Relaxed structures from a DFT study of the L12 Al3Sc(111) / 4 atomic planes of rock-salt TiN(001) / L12 Al3Sc(111) junction

They can include metastable forms and reference structures, such as a clean host or a free molecule. Learned potentials proposed many of the starting structures, and made any amorphous part.

The stack (Al90N40Sc30Ti40), relaxed in r2SCAN under constraints:
200
Lattice="5.848 0 0 -2.924 14.9978 0 0 0 44" pbc="T T F"
Al 1.462 0.836 6.5
Al 4.386 0.836 6.5
Sc 0 3.336 6.5
Al 2.924 3.336 6.5
Al 1.462 5.836 6.5
Al 4.386 5.836 6.5
Al 0 8.335 6.5
Sc 2.924 8.335 6.5
Al -1.462 10.835 6.5
Al 1.462 10.835 6.5
Sc 0 13.334 6.5
Al 2.924 13.334 6.5
Al 0 1.669 8.855
Sc 2.924 1.669 8.855
Al 1.462 4.169 8.855
Al 4.386 4.169 8.855
Sc 0 6.668 8.855
Al 2.924 6.668 8.855
Al -1.462 9.168 8.855
Al 1.462 9.168 8.855
Al 0 11.667 8.855
Sc 2.924 11.667 8.855
Al -1.462 14.167 8.855
Al 1.462 14.167 8.855
Sc 0.001 0.001 11.214
Al 2.925 0.003 11.2
Al 1.467 2.51 11.19
Al 4.385 2.51 11.191
Al 0.002 5.036 11.228
Al -1.464 12.482 11.201
Al 1.468 12.482 11.2
Sc 2.925 5.007 11.256
Al -1.461 7.505 11.252
Al 1.465 7.505 11.252
Sc 0.002 9.985 11.266
Al 2.926 9.995 11.263
Al 1.462 0.851 13.54
Al 4.391 0.851 13.54
Sc 0.004 3.358 13.496
Sc 0.003 13.289 13.517
Al 2.927 13.282 13.521
Al 2.927 3.322 13.612
Al -1.457 10.815 13.639
Al 1.463 10.815 13.639
Al 1.471 5.837 13.659
Al 4.383 5.837 13.658
Al 0.003 8.336 13.708
Sc 2.927 8.32 13.663
Al -1.547 14.21 15.691
Al 1.554 14.209 15.692
Al 0.005 1.657 15.947
Al 1.479 4.067 15.877
Al 4.377 4.069 15.877
Sc 2.928 1.499 15.998
Al -1.416 9.269 16.031
Al 1.422 9.273 16.028
Sc 0.004 6.615 16.145
Sc 2.928 11.836 16.083
Al 0.004 11.942 16.381
Al 2.927 6.55 16.456
N 2.928 0.51 18.439
N 2.929 6.449 18.534
N 0.003 6.453 18.487
N 0.005 12.41 18.47
N 2.928 12.36 18.452
Ti -1.466 13.946 18.49
Ti 1.476 13.94 18.486
N 0.004 0.429 18.6
Ti 1.435 1.981 18.584
Ti 4.42 1.981 18.591
N 0.004 3.454 18.631
N 2.928 3.455 18.621
Ti 1.46 4.928 18.601
Ti 4.395 4.933 18.597
Ti -1.448 7.964 18.645
Ti -1.459 10.846 18.625
Ti 1.467 10.848 18.623
Ti 1.457 7.965 18.651
N 0.003 9.424 18.701
N 2.929 9.394 18.673
Ti 2.928 0.429 20.6
Ti 0.005 12.427 20.622
Ti 2.927 12.426 20.619
N -1.456 13.927 20.598
N 1.463 13.926 20.6
Ti 0.003 0.423 20.653
N 1.468 1.931 20.672
N 4.387 1.931 20.673
Ti 0.003 3.443 20.708
Ti 2.928 3.445 20.69
N 1.463 4.94 20.68
N 4.393 4.942 20.682
Ti 0.002 6.437 20.676
Ti 2.93 6.436 20.685
N -1.456 7.931 20.742
N 1.463 7.929 20.729
Ti 2.93 9.428 20.747
N -1.46 10.934 20.72
N 1.468 10.931 20.719
Ti 0.002 9.434 20.76
N 0.006 0.435 22.788
N 2.925 0.434 22.776
Ti 1.468 1.928 22.841
Ti 4.387 1.929 22.832
N 0.006 3.424 22.836
N 2.925 3.423 22.835
Ti 1.467 4.922 22.809
Ti 4.39 4.92 22.827
N 0.001 6.433 22.845
N 2.931 6.434 22.844
N 0.006 12.428 22.797
N 2.926 12.431 22.798
Ti -1.456 13.928 22.757
Ti 1.464 13.934 22.77
Ti -1.459 7.936 22.918
Ti 1.467 7.941 22.865
N 0.002 9.435 22.92
N 2.93 9.436 22.918
Ti -1.459 10.935 22.896
Ti 1.467 10.936 22.898
N -1.458 13.939 24.817
N 1.465 13.969 24.844
Ti 0.013 0.4 24.866
Ti 2.917 0.401 24.872
Ti 0.01 3.437 24.916
Ti 2.923 3.431 24.92
N 1.466 4.91 24.886
N 4.39 4.909 24.895
Ti 0.035 6.383 24.933
Ti 2.898 6.383 24.926
N 1.466 7.935 24.918
Ti 0.005 12.517 24.892
Ti 2.927 12.515 24.894
N 1.467 1.911 25.03
N 4.388 1.915 24.982
Ti 0.012 9.416 25.028
Ti 2.918 9.423 25.032
N -1.459 10.952 25.047
N -1.458 7.854 25.079
N 1.466 11.002 25.065
Al 4.39 1.816 27.061
Al -1.459 11.422 27.136
Sc 1.466 1.751 27.372
Sc 1.466 11.528 27.434
Sc 4.39 6.87 27.517
Al -0.038 14.094 27.485
Al 2.972 14.091 27.489
Al -0.009 4.3 27.638
Al 2.941 4.299 27.638
Al 1.465 6.71 27.569
Al 0.094 9.154 27.827
Al 2.839 9.155 27.826
Al 1.467 0.029 29.808
Sc 4.391 0.045 29.853
Al -0.001 2.529 29.857
Al 2.935 2.529 29.858
Al 4.391 5.044 29.904
Al 0.003 12.548 29.878
Al 2.931 12.548 29.878
Sc 1.466 5.007 30.021
Al 0.008 7.514 29.976
Al 2.927 7.514 29.976
Sc -1.457 10.074 30
Al 1.467 10.081 29.996
Al 0.005 0.86 32.264
Al 2.931 0.859 32.264
Al 1.468 3.329 32.288
Sc 4.392 3.358 32.26
Al 0.003 5.855 32.326
Al 2.933 5.855 32.326
Al -1.456 8.362 32.317
Sc 1.468 8.363 32.302
Al 0.01 10.881 32.316
Al 2.926 10.881 32.316
Sc -1.456 13.378 32.25
Al 1.468 13.367 32.253
Sc 1.47 1.695 34.661
Al 4.394 1.695 34.661
Al 0.008 4.195 34.661
Al 2.932 4.195 34.661
Al 1.47 6.694 34.661
Sc 4.394 6.694 34.661
Al 0.008 9.194 34.661
Al 2.932 9.194 34.661
Al -1.454 11.694 34.661
Sc 1.47 11.694 34.661
Al 0.008 14.193 34.661
Al 2.932 14.193 34.661
Al 1.47 0.028 37.016
Sc 4.394 0.028 37.016
Al 0.008 2.528 37.016
Al 2.932 2.528 37.016
Sc 1.47 5.027 37.016
Al 4.394 5.027 37.016
Al 0.008 7.527 37.016
Al 2.932 7.527 37.016
Sc -1.454 10.027 37.016
Al 1.47 10.027 37.016
Al 0.008 12.526 37.016
Al 2.932 12.526 37.016

The stack (Al90N40Sc30Ti40), relaxed in r2SCAN under constraints:
200
Lattice="5.848 0 0 -2.924 14.9978 0 0 0 44" pbc="T T F"
Sc -0.007 0.777 6.5
Al 2.917 0.777 6.5
Al 1.455 3.277 6.5
Al 4.379 3.277 6.5
Al -0.007 5.777 6.5
Sc 2.917 5.777 6.5
Al -1.469 8.276 6.5
Al 1.455 8.276 6.5
Sc -0.007 10.776 6.5
Al 2.917 10.776 6.5
Al -1.469 13.275 6.5
Al 1.455 13.275 6.5
Al 1.455 1.61 8.855
Al 4.379 1.61 8.855
Sc -0.007 4.109 8.855
Al 2.917 4.109 8.855
Al 1.455 6.609 8.855
Al 4.379 6.609 8.855
Al -0.007 9.109 8.855
Sc 2.917 9.109 8.855
Al -1.469 11.608 8.855
Al 1.455 11.608 8.855
Sc -0.007 14.108 8.855
Al 2.917 14.108 8.855
Al -0.005 2.482 11.221
Al -1.473 9.911 11.207
Al 1.462 9.911 11.208
Al -0.006 12.435 11.193
Sc 2.918 12.439 11.203
Al -1.463 14.951 11.181
Al 1.452 14.951 11.182
Sc 2.919 2.456 11.261
Al 1.452 4.947 11.254
Al 4.385 4.947 11.254
Sc -0.006 7.421 11.293
Al 2.918 7.439 11.275
Sc -0.003 0.802 13.481
Sc -0.005 10.721 13.523
Al 2.92 10.722 13.5
Al -1.463 13.302 13.511
Al 1.454 13.302 13.512
Al 2.92 0.762 13.596
Al 1.467 3.281 13.664
Al 4.373 3.281 13.665
Sc 2.919 5.744 13.665
Al -1.475 8.231 13.704
Al 1.462 8.231 13.705
Al -0.005 5.758 13.754
Al -1.577 11.718 15.659
Al 1.57 11.717 15.661
Al 1.465 1.47 15.859
Al 4.378 1.471 15.859
Al 2.922 14.11 15.927
Sc -0.003 13.96 15.981
Sc 0 3.958 16.135
Sc 2.92 9.376 16.083
Al 2.924 3.806 16.441
Al 0.012 6.887 16.441
Al -0.002 9.619 16.411
Al 2.932 6.603 16.53
N 2.925 9.802 18.398
N 0 9.853 18.446
N -0.002 12.927 18.42
N 0.001 3.812 18.468
N 2.925 3.806 18.545
N 0.001 6.824 18.526
N 2.925 6.763 18.524
Ti -1.462 8.299 18.542
Ti 1.466 8.296 18.535
Ti -1.474 11.387 18.456
Ti 1.477 11.375 18.459
N 0.001 0.846 18.643
N 2.922 0.846 18.624
Ti 1.456 2.308 18.596
Ti 4.394 2.312 18.586
Ti 1.441 5.297 18.587
Ti 4.407 5.292 18.586
N 2.926 12.854 18.583
Ti -1.492 14.383 18.584
Ti 1.491 14.385 18.595
Ti 2.924 9.836 20.546
Ti 0.002 6.834 20.625
Ti 2.924 6.818 20.614
N -1.465 8.336 20.62
N 1.465 8.337 20.62
Ti 0.001 9.845 20.564
N -1.461 11.338 20.565
N 1.462 11.338 20.563
Ti -0.001 12.836 20.589
Ti 2.926 12.831 20.646
Ti 0.001 0.843 20.718
Ti 2.923 0.843 20.698
N 1.459 2.33 20.706
N 4.388 2.327 20.706
Ti -0.003 3.819 20.651
Ti 2.925 3.811 20.672
N 1.459 5.319 20.664
N 4.389 5.318 20.668
N -1.459 14.335 20.67
N 1.459 14.333 20.659
N 0.002 9.832 22.728
N 2.921 9.835 22.728
Ti -1.462 11.319 22.736
Ti 1.46 11.318 22.716
N -0.003 3.825 22.814
N 2.927 3.826 22.814
Ti 1.46 5.328 22.81
Ti 4.386 5.343 22.821
N 0.003 6.843 22.77
N 2.92 6.844 22.767
Ti 1.464 8.343 22.784
Ti -1.464 8.35 22.763
N -0.003 12.825 22.764
N 2.926 12.826 22.775
Ti -1.462 14.323 22.845
Ti 1.459 14.328 22.787
N -0.001 0.824 22.871
N 2.922 0.823 22.869
Ti 1.461 2.317 22.869
Ti 4.385 2.326 22.888
Ti 0.021 6.865 24.847
Ti 2.903 6.869 24.849
Ti 2.915 9.849 24.848
Ti 0.006 9.854 24.839
N -1.461 11.315 24.811
N 1.46 11.316 24.79
Ti 0.029 12.776 24.849
Ti 2.894 12.774 24.839
Ti -0.004 3.866 24.9
Ti 2.924 3.862 24.892
N 1.461 5.338 24.908
N 4.385 5.399 24.911
N -1.463 8.355 24.889
N 1.459 14.306 24.851
Ti -0.016 0.786 24.974
Ti 2.935 0.775 24.977
N 1.462 2.308 24.987
N 4.384 2.359 25.037
N 1.46 8.35 24.966
N -1.461 14.232 25.013
Al 4.385 5.559 26.905
Al 1.461 2.543 27.023
Al 1.457 5.275 26.993
Al -1.464 8.356 26.993
Sc 1.46 8.204 27.3
Sc 4.387 2.786 27.351
Al 1.461 13.049 27.507
Sc -1.461 13.199 27.454
Al -0.006 10.691 27.577
Al 2.929 10.69 27.577
Al 3.036 0.444 27.775
Al 5.738 0.445 27.773
Al -0.005 3.933 29.729
Al 2.932 3.932 29.731
Al 1.462 6.405 29.68
Sc 4.386 6.42 29.77
Al -0.009 8.882 29.771
Al 2.933 8.882 29.771
Al -1.462 11.401 29.839
Sc 1.463 1.443 29.91
Al 4.387 1.44 29.934
Al -0.002 13.859 29.924
Al 2.929 13.859 29.923
Sc 1.462 11.361 29.954
Sc 1.463 4.741 32.142
Al -0.004 2.252 32.226
Al 2.931 2.252 32.227
Al 4.388 4.724 32.159
Al 0.006 7.216 32.181
Al 2.921 7.216 32.181
Sc -1.46 9.707 32.175
Al 1.463 9.681 32.214
Al -1.46 14.726 32.241
Sc 1.464 14.722 32.232
Al -0.003 12.21 32.254
Al 2.93 12.21 32.253
Al 0.003 0.555 34.58
Al 2.927 0.555 34.58
Al 1.465 3.054 34.58
Sc 4.389 3.054 34.58
Al 0.003 5.554 34.58
Al 2.927 5.554 34.58
Al -1.459 8.054 34.58
Sc 1.465 8.054 34.58
Al 0.003 10.553 34.58
Al 2.927 10.553 34.58
Sc -1.459 13.053 34.58
Al 1.465 13.053 34.58
Sc 1.465 1.387 36.935
Al 4.389 1.387 36.935
Al 0.003 3.887 36.935
Al 2.927 3.887 36.935
Al 1.465 6.387 36.935
Sc 4.389 6.387 36.935
Al 0.003 8.886 36.935
Al 2.927 8.886 36.935
Al -1.459 11.386 36.935
Sc 1.465 11.386 36.935
Al 0.003 13.885 36.935
Al 2.927 13.885 36.935

The stack (Al90N40Sc30Ti40), relaxed in r2SCAN under constraints:
200
Lattice="5.848 0 0 -2.924 14.9978 0 0 0 44" pbc="T T F"
Al 1.462 0.836 6.5
Al 4.386 0.836 6.5
Sc 0 3.336 6.5
Al 2.924 3.336 6.5
Al 1.462 5.836 6.5
Al 4.386 5.836 6.5
Al 0 8.335 6.5
Sc 2.924 8.335 6.5
Al -1.462 10.835 6.5
Al 1.462 10.835 6.5
Sc 0 13.334 6.5
Al 2.924 13.334 6.5
Al 0 1.669 8.855
Sc 2.924 1.669 8.855
Al 1.462 4.169 8.855
Al 4.386 4.169 8.855
Sc 0 6.668 8.855
Al 2.924 6.668 8.855
Al -1.462 9.168 8.855
Al 1.462 9.168 8.855
Al 0 11.667 8.855
Sc 2.924 11.667 8.855
Al -1.462 14.167 8.855
Al 1.462 14.167 8.855
Al 1.468 2.481 11.197
Al 4.384 2.481 11.197
Al 0.001 5 11.198
Sc 2.925 4.999 11.212
Al -1.457 7.508 11.19
Al 1.46 7.507 11.192
Al 2.925 10.033 11.229
Sc 0.001 10.004 11.26
Al -1.459 12.502 11.252
Al 1.462 12.502 11.252
Al 0.001 14.992 11.261
Sc 2.926 14.981 11.267
Sc 0.003 3.287 13.511
Al 2.927 3.277 13.513
Al 1.467 5.847 13.539
Al 4.386 5.847 13.538
Sc 2.927 8.354 13.498
Al 1.462 0.812 13.638
Al 4.391 0.813 13.638
Al 0.002 8.314 13.618
Al -1.452 10.831 13.667
Al 1.455 10.831 13.666
Sc 0.003 13.318 13.66
Al 2.926 13.331 13.712
Al 1.558 4.202 15.68
Al 4.294 4.202 15.678
Al 2.927 6.644 15.944
Al -1.449 9.052 15.885
Al 1.452 9.051 15.885
Sc 0.002 6.48 16.006
Al -1.5 14.259 16.028
Al 1.505 14.26 16.029
Sc 2.926 1.83 16.078
Sc 2.925 11.598 16.15
Al 0.004 1.928 16.364
Al 0.003 11.528 16.458
N 2.926 2.344 18.428
N -0.001 2.392 18.442
N 0.002 5.5 18.419
Ti 1.472 3.938 18.471
Ti 4.376 3.928 18.466
N 0 11.426 18.547
N 2.924 11.433 18.497
Ti 1.463 0.825 18.612
Ti 4.385 0.825 18.605
N 2.924 5.417 18.584
Ti 1.494 6.971 18.582
Ti 4.356 6.97 18.59
N 0.001 8.444 18.626
N 2.924 8.441 18.635
Ti -1.466 9.92 18.603
Ti 1.466 9.915 18.607
Ti -1.47 12.936 18.645
Ti 1.47 12.938 18.649
N 0.001 14.366 18.657
N 2.923 14.397 18.687
Ti -0.001 2.414 20.596
Ti 2.927 2.415 20.589
N 1.46 3.912 20.576
N 4.389 3.911 20.577
Ti 0 5.41 20.582
Ti 2.925 5.406 20.638
N 1.465 0.916 20.68
N 4.384 0.915 20.692
N 1.46 6.915 20.666
N 4.389 6.916 20.666
Ti 0 8.431 20.692
Ti 2.925 8.431 20.71
N -1.463 9.924 20.709
N 1.465 9.923 20.706
Ti -0.001 11.416 20.694
Ti 2.928 11.418 20.688
N -1.464 12.911 20.745
N 1.465 12.908 20.745
Ti 0.001 14.405 20.732
Ti 2.922 14.409 20.743
Ti 1.461 3.919 22.736
Ti 1.464 0.922 22.807
N -0.002 2.418 22.773
N 2.927 2.42 22.773
Ti 4.389 3.922 22.755
N 0.004 5.408 22.763
N 2.921 5.409 22.776
Ti 1.461 6.898 22.83
Ti 4.389 6.892 22.81
N 0.005 8.4 22.832
N 2.922 8.401 22.834
Ti 4.386 0.927 22.866
Ti -1.461 9.904 22.868
Ti 1.463 9.921 22.854
N -0.002 11.422 22.852
N 2.927 11.422 22.853
Ti -1.461 12.92 22.923
Ti 1.463 12.927 22.907
N 0.002 14.424 22.897
N 2.923 14.422 22.9
N 1.462 3.924 24.815
N 4.388 3.928 24.824
N 1.464 0.941 24.874
Ti 0.03 2.473 24.867
Ti 2.896 2.472 24.87
Ti 0.008 5.385 24.879
Ti 2.918 5.385 24.867
N 4.388 6.884 24.94
Ti 0.023 8.373 24.894
Ti 2.902 8.379 24.893
Ti 0 11.378 24.936
Ti 2.93 11.377 24.939
N 4.387 1.018 25.04
N 1.462 6.888 25.013
N -1.459 9.842 24.961
N 1.463 9.906 24.955
N 1.463 12.94 25.019
Ti -0.013 14.474 25.01
Ti 2.939 14.468 25.008
N -1.461 12.883 25.066
Al 4.385 6.86 27.041
Al -1.452 9.67 26.955
Al 1.472 9.961 27.043
Al 1.462 12.692 27.047
Sc 1.461 7.011 27.337
Sc -1.465 12.435 27.384
Sc 4.385 1.988 27.463
Al 1.461 2.151 27.519
Al -0.007 4.504 27.587
Al 2.929 4.503 27.587
Al -2.813 14.763 27.811
Al -0.115 14.764 27.81
Al 1.458 8.797 29.719
Al 2.923 11.263 29.75
Al -0.01 6.316 29.797
Al 2.928 6.316 29.797
Sc -1.466 8.774 29.792
Al -0.009 11.264 29.751
Al -0.009 1.348 29.949
Al 2.927 1.347 29.949
Al 4.383 3.801 29.854
Sc 1.458 13.758 29.935
Sc 1.46 3.842 29.975
Al -1.465 13.76 29.966
Al 1.458 5.519 32.239
Sc 4.382 5.493 32.198
Al 0.001 7.985 32.205
Al 2.914 7.984 32.205
Al -1.467 10.477 32.181
Sc 1.458 10.461 32.17
Sc 1.458 0.481 32.257
Al 4.381 0.477 32.265
Al -0.009 2.992 32.276
Al 2.924 2.992 32.277
Al -0.009 12.95 32.252
Al 2.924 12.949 32.252
Al 1.456 2.15 34.604
Sc 4.38 2.15 34.604
Al -0.006 4.649 34.604
Al 2.918 4.649 34.604
Sc 1.456 7.149 34.604
Al 4.38 7.149 34.604
Al -0.006 9.648 34.604
Al 2.918 9.648 34.604
Sc -1.468 12.148 34.604
Al 1.456 12.148 34.604
Al -0.006 14.648 34.604
Al 2.918 14.648 34.604
Al -0.006 1.317 36.959
Al 2.918 1.317 36.959
Sc 1.456 3.817 36.959
Al 4.38 3.817 36.959
Al -0.006 6.316 36.959
Al 2.918 6.316 36.959
Sc -1.468 8.816 36.959
Al 1.456 8.816 36.959
Al -0.006 11.315 36.959
Al 2.918 11.315 36.959
Al -1.468 13.815 36.959
Sc 1.456 13.815 36.959

The stack (Al90N40Sc30Ti40), relaxed in r2SCAN under constraints:
200
Lattice="5.848 0 0 -2.924 14.9978 0 0 0 44" pbc="T T F"
Al 1.473 1.276 6.5
Al 4.397 1.276 6.5
Sc 0.011 3.776 6.5
Al 2.935 3.776 6.5
Al 1.473 6.275 6.5
Al 4.397 6.275 6.5
Al 0.011 8.775 6.5
Sc 2.935 8.775 6.5
Al -1.451 11.275 6.5
Al 1.473 11.275 6.5
Sc 0.011 13.774 6.5
Al 2.935 13.774 6.5
Al 0.011 2.109 8.855
Sc 2.935 2.109 8.855
Al 1.473 4.608 8.855
Al 4.397 4.608 8.855
Sc 0.011 7.108 8.855
Al 2.935 7.108 8.855
Al -1.451 9.608 8.855
Al 1.473 9.608 8.855
Al 0.011 12.107 8.855
Sc 2.935 12.107 8.855
Al -1.451 14.607 8.855
Al 1.473 14.607 8.855
Sc 0.012 0.444 11.214
Al 2.936 0.446 11.201
Al 1.479 2.95 11.195
Al 4.395 2.95 11.196
Al 0.013 5.473 11.232
Al -1.453 12.923 11.197
Al 1.478 12.923 11.197
Sc 2.937 5.444 11.263
Al -1.449 7.942 11.253
Al 1.476 7.942 11.252
Sc 0.013 10.423 11.261
Al 2.937 10.434 11.259
Al 1.475 1.294 13.547
Al 4.4 1.294 13.548
Sc 0.015 3.799 13.506
Sc 0.014 13.73 13.512
Al 2.938 13.726 13.513
Al 2.938 3.759 13.633
Al -1.443 11.255 13.629
Al 1.47 11.254 13.63
Al 1.485 6.272 13.67
Al 4.391 6.272 13.67
Al 0.014 8.772 13.7
Sc 2.938 8.759 13.659
Al -1.536 14.647 15.682
Al 1.565 14.646 15.683
Al 1.488 4.492 15.906
Al 4.39 4.493 15.905
Sc 2.938 1.915 16.036
Al 0.016 2.086 15.967
Al -1.402 9.717 16.013
Al 1.431 9.718 16.01
Sc 0.016 7.055 16.144
Sc 2.938 12.278 16.059
Al 0.015 12.367 16.332
Al 2.939 6.981 16.453
N 2.938 0.998 18.445
N 2.939 12.842 18.437
N 0.014 6.916 18.489
N 2.94 6.911 18.539
N 0.015 12.899 18.46
Ti -1.453 14.436 18.48
Ti 1.486 14.424 18.48
N 0.017 0.915 18.612
Ti 1.447 2.468 18.612
Ti 4.43 2.468 18.621
Ti 1.471 5.397 18.624
Ti 4.407 5.4 18.613
Ti -1.439 8.424 18.626
Ti 1.468 8.43 18.627
N 2.939 9.863 18.634
Ti -1.445 11.329 18.595
Ti 1.476 11.328 18.589
N 0.015 3.93 18.662
N 2.938 3.932 18.661
N 0.015 9.896 18.666
Ti 2.938 0.911 20.617
Ti 0.015 12.909 20.601
Ti 2.939 12.91 20.594
N -1.444 14.408 20.598
N 1.474 14.407 20.598
Ti 0.017 0.904 20.669
N 1.479 2.412 20.703
N 4.398 2.41 20.694
Ti 0.015 3.923 20.74
Ti 2.938 3.925 20.726
N 1.474 5.412 20.723
N 4.403 5.411 20.729
Ti 0.012 6.899 20.674
Ti 2.941 6.897 20.684
N -1.445 8.398 20.7
N 1.474 8.4 20.697
Ti 0.014 9.911 20.719
Ti 2.94 9.907 20.706
N -1.45 11.414 20.683
N 1.479 11.413 20.681
N 0.017 0.909 22.815
N 2.936 0.907 22.803
Ti 4.398 2.409 22.843
Ti -1.449 8.411 22.838
Ti 1.477 8.406 22.821
N 0.017 9.916 22.84
N 2.936 9.917 22.837
Ti -1.449 11.421 22.841
Ti 1.479 11.42 22.849
N 0.017 12.906 22.782
N 2.936 12.908 22.782
Ti -1.446 14.394 22.78
Ti 1.475 14.397 22.771
Ti 1.477 2.404 22.89
N 0.015 3.907 22.908
N 2.937 3.906 22.906
Ti 1.477 5.406 22.878
Ti 4.4 5.408 22.915
N 0.011 6.904 22.852
N 2.942 6.904 22.85
N -1.446 14.385 24.84
N 1.475 14.396 24.849
Ti -0.01 0.85 24.893
Ti 2.964 0.85 24.902
N 4.398 2.407 24.902
Ti 2.919 6.959 24.948
N -1.447 8.446 24.904
N 1.476 8.416 24.875
Ti 0.023 9.895 24.909
Ti 2.929 9.9 24.911
Ti 0.02 12.932 24.895
Ti 2.932 12.929 24.9
Ti 0.011 3.904 25.022
Ti 2.938 3.893 25.023
N 1.476 5.391 24.955
Ti 0.035 6.959 24.957
N -1.448 11.413 24.987
N 1.476 11.415 25.037
N 1.477 2.326 25.066
N 4.401 5.473 25.081
Al -1.449 11.43 27.071
Sc 1.477 1.575 27.447
Sc 1.475 11.379 27.385
Al 4.4 1.409 27.515
Sc 4.401 6.209 27.525
Al 1.476 6.308 27.512
Al 0.056 8.768 27.566
Al 2.896 8.769 27.564
Al 0.007 13.975 27.578
Al 2.946 13.973 27.58
Al -0.036 3.856 27.837
Al 2.991 3.855 27.838
Al 0.023 7.222 29.932
Al 2.934 7.222 29.933
Sc -1.447 9.724 29.897
Al 1.477 9.71 29.86
Al 0.009 12.206 29.859
Al 2.946 12.206 29.859
Al -1.447 14.711 29.867
Al 0.013 2.178 29.964
Al 2.943 2.178 29.965
Sc 1.477 4.734 30.048
Al 4.402 4.727 30.023
Sc 1.477 14.671 30.006
Al 0.02 0.525 32.329
Al 2.938 0.525 32.33
Al 1.479 3.02 32.334
Sc 4.403 3.026 32.317
Al 0.012 5.547 32.346
Al 2.946 5.547 32.346
Al -1.445 8.049 32.294
Sc 1.478 8.052 32.287
Al 0.018 10.54 32.286
Al 2.939 10.54 32.286
Sc -1.445 13.036 32.264
Al 1.478 13.008 32.298
Sc 1.481 1.369 34.68
Al 4.404 1.369 34.68
Al 0.019 3.868 34.68
Al 2.943 3.868 34.68
Al 1.481 6.368 34.68
Sc 4.405 6.368 34.68
Al 0.019 8.868 34.68
Al 2.943 8.868 34.68
Al -1.443 11.367 34.68
Sc 1.481 11.367 34.68
Al 0.019 13.867 34.68
Al 2.943 13.867 34.68
Al 0.019 2.201 37.035
Al 2.943 2.201 37.035
Sc 1.481 4.701 37.035
Al 4.404 4.701 37.035
Al 0.019 7.201 37.035
Al 2.943 7.201 37.035
Sc -1.443 9.7 37.035
Al 1.481 9.7 37.035
Al 0.019 12.2 37.035
Al 2.943 12.2 37.035
Al -1.443 14.699 37.035
Sc 1.481 14.699 37.035
